Relaxed crystal structures

Ca3Mg5Si8O24 (P1), relaxed in HSE06:
{"group": "P1", "cell": {"a": 5.273, "b": 6.622, "c": 13.145, "alpha": 90.15, "beta": 100.52, "gamma": 102.53}, "sites": [["Ca", "1a", 0, 0, 0], ["Ca", "1a", 0.2049, 0.4012, 0.7053], ["Ca", "1a", 0.5058, 0.9954, 0.5031], ["Mg", "1a", 0.3116, 0.6085, 0.3034], ["Mg", "1a", 0.3956, 0.7901, 0.9007], ["Mg", "1a", 0.7312, 0.4492, 0.2248], ["Mg", "1a", 0.8041, 0.6067, 0.8085], ["Mg", "1a", 0.9067, 0.7998, 0.3986], ["Si", "1a", 0.0431, 0.4969, 0.0447], ["Si", "1a", 0.1426, 0.8921, 0.6629], ["Si", "1a", 0.2553, 0.0842, 0.2507], ["Si", "1a", 0.458, 0.3184, 0.9509], ["Si", "1a", 0.5617, 0.5071, 0.5411], ["Si", "1a", 0.6568, 0.8968, 0.1605], ["Si", "1a", 0.7347, 0.0781, 0.7552], ["Si", "1a", 0.9682, 0.3199, 0.4489], ["O", "1a", 0.0562, 0.5662, 0.1629], ["O", "1a", 0.0585, 0.6698, 0.959], ["O", "1a", 0.1142, 0.8103, 0.5465], ["O", "1a", 0.1402, 0.727, 0.7516], ["O", "1a", 0.2418, 0.9133, 0.338], ["O", "1a", 0.2694, 0.3353, 0.5177], ["O", "1a", 0.2693, 0.361, 0.0352], ["O", "1a", 0.3316, 0.0872, 0.9066], ["O", "1a", 0.4025, 0.3197, 0.2842], ["O", "1a", 0.4203, 0.0209, 0.1642], ["O", "1a", 0.4353, 0.0636, 0.6835], ["O", "1a", 0.4691, 0.4961, 0.8677], ["O", "1a", 0.5641, 0.6706, 0.4513], ["O", "1a", 0.5892, 0.5887, 0.6569], ["O", "1a", 0.6249, 0.8109, 0.0453], ["O", "1a", 0.6509, 0.7268, 0.2488], ["O", "1a", 0.7263, 0.9006, 0.8374], ["O", "1a", 0.7563, 0.3253, 0.0181], ["O", "1a", 0.7836, 0.3655, 0.5337], ["O", "1a", 0.8421, 0.0877, 0.4093], ["O", "1a", 0.8603, 0.3111, 0.7947], ["O", "1a", 0.9208, 0.0347, 0.6691], ["O", "1a", 0.9491, 0.0664, 0.185], ["O", "1a", 0.9782, 0.4949, 0.364]]}
